Relaxed crystal structures

Rb2AgNbSe4 (Fddd), relaxed in PBE:
{"group": "Fddd", "origin": 2, "cell": {"a": 6.134, "b": 14.352, "c": 24.941}, "sites": [["Rb", "16g", 0.125, 0.125, 0.4446], ["Ag", "8a", 0.125, 0.125, 0.125], ["Nb", "8b", 0.125, 0.125, 0.625], ["Se", "32h", 0.0944, 0.2741, 0.932]]}

Rb2Pd3Se4 (Fmmm), relaxed in PBE:
{"group": "Fmmm", "cell": {"a": 6.58, "b": 11.146, "c": 14.081}, "sites": [["Rb", "8i", 0, 0, 0.1493], ["Pd", "4b", 0, 0, 0.5], ["Pd", "8e", 0.25, 0.25, 0], ["Se", "16m", 0, 0.332, 0.1158]]}

RbScSe2 (R-3m), relaxed in PBE:
{"group": "R-3m", "cell": {"a": 4.043, "c": 23.755}, "sites": [["Sc", "3a", 0, 0, 0], ["Rb", "3b", 0, 0, 0.5], ["Se", "6c", 0, 0, 0.2713]]}

Rb4TiSe4 (P-421c), no spin, relaxed in PBE:
{"group": "P-42_1c", "cell": {"a": 9.223, "c": 8.196}, "sites": [["Ti", "2a", 0, 0, 0], ["Se", "8e", 0.0751, 0.2059, 0.1628], ["Rb", "8e", 0.416, 0.2036, 0.962]]}

Rb2ZrSe3 (Cmcm), relaxed in PBE:
{"group": "Cmcm", "cell": {"a": 13.02, "b": 9.194, "c": 7.192}, "sites": [["Rb", "8g", 0.1591, 0.1643, 0.25], ["Zr", "4c", 0, 0.5854, 0.25], ["Se", "4c", 0, 0.8554, 0.25], ["Se", "8e", 0.3603, 0, 0]]}

TiSe2 (P-3m1), no spin, relaxed in PBE:
{"group": "P-3m1", "cell": {"a": 3.541, "c": 6.729}, "sites": [["Ti", "1a", 0, 0, 0], ["Se", "2d", "1/3", "2/3", 0.2301]]}
